Relaxed structures: GaAs0.25Sb0.75/Al0.4375Ga0.5625As0.5Sb0.5 on InP(001)

Each layer is strained to the substrate's lattice, and an alloy is one quasirandom cell.

A superlattice of the two layers (Al11As18Ga37Sb30), relaxed in r2SCAN:
96
Lattice="8.3226 0 0 0 8.3226 0 0 0 35.9736" pbc="T T T"
Ga 4.158 4.228 0.671
Ga 8.315 4.17 0.691
Ga 0.118 8.31 0.828
Ga 4.046 8.275 0.796
Sb 2.071 4.169 2.249
As 2.078 0.004 2.306
Sb 6.243 4.164 2.256
Sb 6.247 8.32 2.265
Ga 2.075 6.329 3.742
Ga 2.015 2.011 3.769
Ga 6.323 2.077 3.84
Ga 6.242 6.242 3.82
As 0.02 2.066 5.265
Sb 4.153 2.068 5.301
Sb 0.016 6.25 5.349
Sb 4.141 6.254 5.353
Ga 0.001 0.125 6.795
Ga 0.013 4.031 6.782
Ga 4.162 0.029 6.899
Ga 4.147 4.132 6.879
Sb 2.057 0.06 8.416
Sb 6.266 0.062 8.415
Sb 2.058 4.096 8.418
Sb 6.262 4.103 8.414
Ga 2.063 6.24 9.883
Ga 6.258 6.254 9.9
Ga 2.079 2.077 10.084
Ga 6.241 2.069 10.096
As 0.011 2.063 11.465
As 4.147 2.062 11.467
Sb 0.011 6.255 11.463
Sb 4.149 6.253 11.463
Ga 4.158 4.04 12.914
Ga 0.003 4.058 12.884
Ga 0.069 0.099 12.956
Ga 4.079 0.116 12.984
As 2.054 0.074 14.418
Sb 6.256 0.064 14.48
Sb 2.062 4.11 14.466
Sb 6.262 4.088 14.472
Ga 2.076 6.369 15.819
Ga 6.242 6.235 15.942
Ga 1.979 1.972 16.007
Ga 6.365 2.078 16.144
Sb 4.131 2.046 17.511
Sb 0.037 6.274 17.453
Sb 4.122 6.275 17.455
As 0.053 2.041 17.573
Ga 0.11 4.107 18.947
Ga 4.048 4.167 18.993
Al 0.009 0.057 19.061
Ga 4.162 8.315 19.093
Sb 6.241 4.162 20.444
As 6.244 8.308 20.447
As 2.078 4.173 20.45
As 2.084 8.308 20.45
Al 2.093 2.077 21.772
Al 2.143 6.248 21.849
Ga 6.235 1.966 21.896
Al 6.158 6.357 21.952
Sb 0.038 2.034 23.408
Sb 4.131 2.058 23.421
Sb 0.024 6.279 23.422
As 4.119 6.286 23.35
Ga 4.16 4.292 24.815
Al 8.32 4.152 24.939
Ga 4.065 8.212 24.924
Al 0.132 8.319 25.065
Sb 2.126 4.188 26.457
Sb 6.193 4.2 26.466
As 2.137 8.274 26.474
Sb 6.208 8.291 26.464
Ga 2.191 1.976 27.883
Ga 6.111 2.081 27.988
Al 2.096 6.341 28.002
Ga 6.237 6.249 28.088
As 4.118 2.05 29.411
Sb 0.022 2.06 29.4
As 0.033 6.284 29.406
As 4.138 6.269 29.409
Ga 4.074 4.164 30.735
Ga 0.104 4.277 30.826
Ga 4.156 8.314 30.819
Al 0 8.211 30.928
As 2.125 4.209 32.24
As 2.115 8.281 32.241
As 6.201 8.272 32.243
Sb 6.214 4.188 32.267
Al 2.087 2.081 33.519
Ga 6.241 1.954 33.661
Al 2.21 6.252 33.678
Al 6.088 6.362 33.796
Sb 0.042 2.037 35.172
Sb 4.122 2.051 35.174
Sb 0.025 6.285 35.164
As 4.109 6.289 35.264
